Relaxed surfaces of Ni2SiTe2 (P63/mmc)

Miller indices refer to the conventional cell with roughly a = 3.7 Å, c = 16.7 Å. A slab's termination, or an adsorbate's site, needn't be the most stable one. Unless it was free, the lattice is the bulk crystal's, which may come from another functional.

A (0001) slab (4 Ni, 2 Si and 4 Te atoms), relaxed in RPBE:
10
Lattice="3.6009 0 0 -1.8005 3.1185 0 0 0 28.4468" pbc="T T F"
Te 0 2.079 5.7
Ni 0 0 7.192
Si 1.8 1.039 8.402
Ni 0 0 9.611
Te 0 2.079 11.103
Te 1.8 1.039 17.344
Ni 0 0 18.835
Si 0 2.079 20.045
Ni 0 0 21.255
Te 1.8 1.039 22.747

A (0001) slab with CO2H added as an adsorbate (1 C, 1 H, 12 Ni, 2 O, 6 Si and 12 Te atoms), relaxed in RPBE with the first 15 atoms held:
34
Lattice="0 6.237 0 -5.4014 3.1185 0 0 0 28.4468" pbc="T T F"
Te -3.601 2.079 4.45
Te 0 2.079 4.45
Te -1.8 5.197 4.45
Ni 0 0 5.942
Ni -1.8 3.118 5.942
Ni -3.601 6.237 5.942
Si -1.8 1.039 7.152
Si -3.601 4.158 7.152
Si 0 4.158 7.152
Ni 0 0 8.361
Ni -1.8 3.118 8.361
Ni -3.601 6.237 8.361
Te -3.601 2.079 9.853
Te 0 2.079 9.853
Te -1.8 5.197 9.853
Te -1.754 1.021 15.35
Te -3.651 4.305 15.474
Te -5.389 7.36 15.631
Ni -1.92 3.05 16.848
Ni -3.466 6.369 17.046
Ni -5.384 3.282 17.068
Si -1.771 5.204 18.038
Si -5.388 5.354 18.043
Si -3.544 2.218 18.285
Ni -1.636 3.294 19.288
Ni -0.052 5.761 19.548
Ni -4.045 6.541 19.541
Te -1.801 1.086 20.607
Te -3.656 4.224 20.6
Te -0.131 4.125 21.503
H -2.83 7.578 23.115
C -4.52 8.468 23.305
O -3.311 8.123 23.778
O -5.272 9.223 23.86

A (0001) slab with CO2H added as an adsorbate (1 C, 1 H, 12 Ni, 2 O, 6 Si and 12 Te atoms), relaxed in RPBE with the first 15 atoms held:
34
Lattice="0 6.237 0 -5.4014 3.1185 0 0 0 28.4468" pbc="T T F"
Te -3.601 2.079 4.45
Te 0 2.079 4.45
Te -1.8 5.197 4.45
Ni 0 0 5.942
Ni -1.8 3.118 5.942
Ni -3.601 6.237 5.942
Si -1.8 1.039 7.152
Si -3.601 4.158 7.152
Si 0 4.158 7.152
Ni 0 0 8.361
Ni -1.8 3.118 8.361
Ni -3.601 6.237 8.361
Te -3.601 2.079 9.853
Te 0 2.079 9.853
Te -1.8 5.197 9.853
Te -1.902 7.26 15.428
Te -0.057 4.128 15.547
Te -3.681 4.145 15.724
Ni -0.228 6.208 17.038
Ni -1.783 3.014 17.057
Ni -3.622 6.323 17.103
Si -0.019 2.056 18.137
Si -3.724 8.386 18.055
Si -1.883 5.112 18.164
Ni -5.213 3.212 19.497
Ni -2.228 3.26 19.52
Ni -3.695 5.742 19.574
Te -1.924 7.234 20.59
Te -0.084 4.071 20.724
Te -3.748 4.008 21.38
H -0.997 2.695 22.869
C -1.899 7.231 22.95
O -1.333 2.053 23.54
O -2.377 6.3 23.535

A (0001) slab (12 Ni, 6 Si and 12 Te atoms), relaxed in RPBE with the first 15 atoms held:
30
Lattice="0 6.237 0 -5.4014 3.1185 0 0 0 28.4468" pbc="T T F"
Te -3.601 2.079 4.45
Te 0 2.079 4.45
Te -1.8 5.197 4.45
Ni 0 0 5.942
Ni -1.8 3.118 5.942
Ni -3.601 6.237 5.942
Si -1.8 1.039 7.152
Si -3.601 4.158 7.152
Si 0 4.158 7.152
Ni 0 0 8.361
Ni -1.8 3.118 8.361
Ni -3.601 6.237 8.361
Te -3.601 2.079 9.853
Te 0 2.079 9.853
Te -1.8 5.197 9.853
Te -3.694 4.113 15.573
Te -0.093 4.112 15.551
Te -1.894 7.231 15.552
Ni -1.883 3.068 17.051
Ni -3.694 6.203 17.051
Ni -0.103 6.186 17.05
Si -0.095 2.034 18.26
Si -1.892 5.154 18.261
Si -3.693 8.268 18.259
Ni -1.908 3.08 19.469
Ni -3.694 6.175 19.469
Ni -0.079 6.199 19.469
Te -3.694 4.112 20.982
Te -0.093 4.112 20.95
Te -1.893 7.231 20.951

A (0001) slab with CO2H added as an adsorbate (1 C, 1 H, 12 Ni, 2 O, 6 Si and 12 Te atoms), relaxed in RPBE with the first 15 atoms held:
34
Lattice="0 6.237 0 -5.4014 3.1185 0 0 0 28.4468" pbc="T T F"
Te -3.601 2.079 4.45
Te 0 2.079 4.45
Te -1.8 5.197 4.45
Ni 0 0 5.942
Ni -1.8 3.118 5.942
Ni -3.601 6.237 5.942
Si -1.8 1.039 7.152
Si -3.601 4.158 7.152
Si 0 4.158 7.152
Ni 0 0 8.361
Ni -1.8 3.118 8.361
Ni -3.601 6.237 8.361
Te -3.601 2.079 9.853
Te 0 2.079 9.853
Te -1.8 5.197 9.853
Te -3.523 4.227 15.408
Te -0.021 4.077 15.47
Te -1.787 1.04 15.637
Ni -5.224 3.062 16.883
Ni -1.865 3.189 17.075
Ni -3.666 6.23 17.068
Si -0.019 2.051 18.066
Si -1.752 5.241 18.065
Si -3.666 8.341 18.299
Ni -0.165 0.105 19.321
Ni -1.746 2.572 19.565
Ni -3.113 6.456 19.561
Te -3.537 4.157 20.649
Te -5.382 7.235 20.64
Te -1.569 7.133 21.454
O -3.162 7.844 22.939
O -1.401 2.723 23.848
C -2.563 2.314 23.873
H -3.239 2.523 24.733

A (0001) slab with CO2H added as an adsorbate (1 C, 1 H, 12 Ni, 2 O, 6 Si and 12 Te atoms), relaxed in RPBE with the first 15 atoms held:
34
Lattice="0 6.237 0 -5.4014 3.1185 0 0 0 28.4468" pbc="T T F"
Te -3.601 2.079 4.45
Te 0 2.079 4.45
Te -1.8 5.197 4.45
Ni 0 0 5.942
Ni -1.8 3.118 5.942
Ni -3.601 6.237 5.942
Si -1.8 1.039 7.152
Si -3.601 4.158 7.152
Si 0 4.158 7.152
Ni 0 0 8.361
Ni -1.8 3.118 8.361
Ni -3.601 6.237 8.361
Te -3.601 2.079 9.853
Te 0 2.079 9.853
Te -1.8 5.197 9.853
Te -5.274 7.226 15.411
Te -3.397 4.102 15.521
Te -1.617 0.994 15.609
Ni -5.167 3.002 16.994
Ni -3.532 6.212 16.968
Ni -1.582 3.142 17.067
Si -1.635 5.17 18.118
Si -3.457 2.048 18.165
Si -5.155 5.14 18.169
Ni -3.23 6.276 19.417
Ni -0.014 0.067 19.457
Ni -1.612 2.533 19.502
Te -3.321 4.044 20.734
Te -5.291 7.164 20.703
Te -1.659 7.002 21.25
O -4.428 4.753 23.042
O -3.442 2.711 23.194
C -4.034 3.716 23.669
H -4.245 3.71 24.765
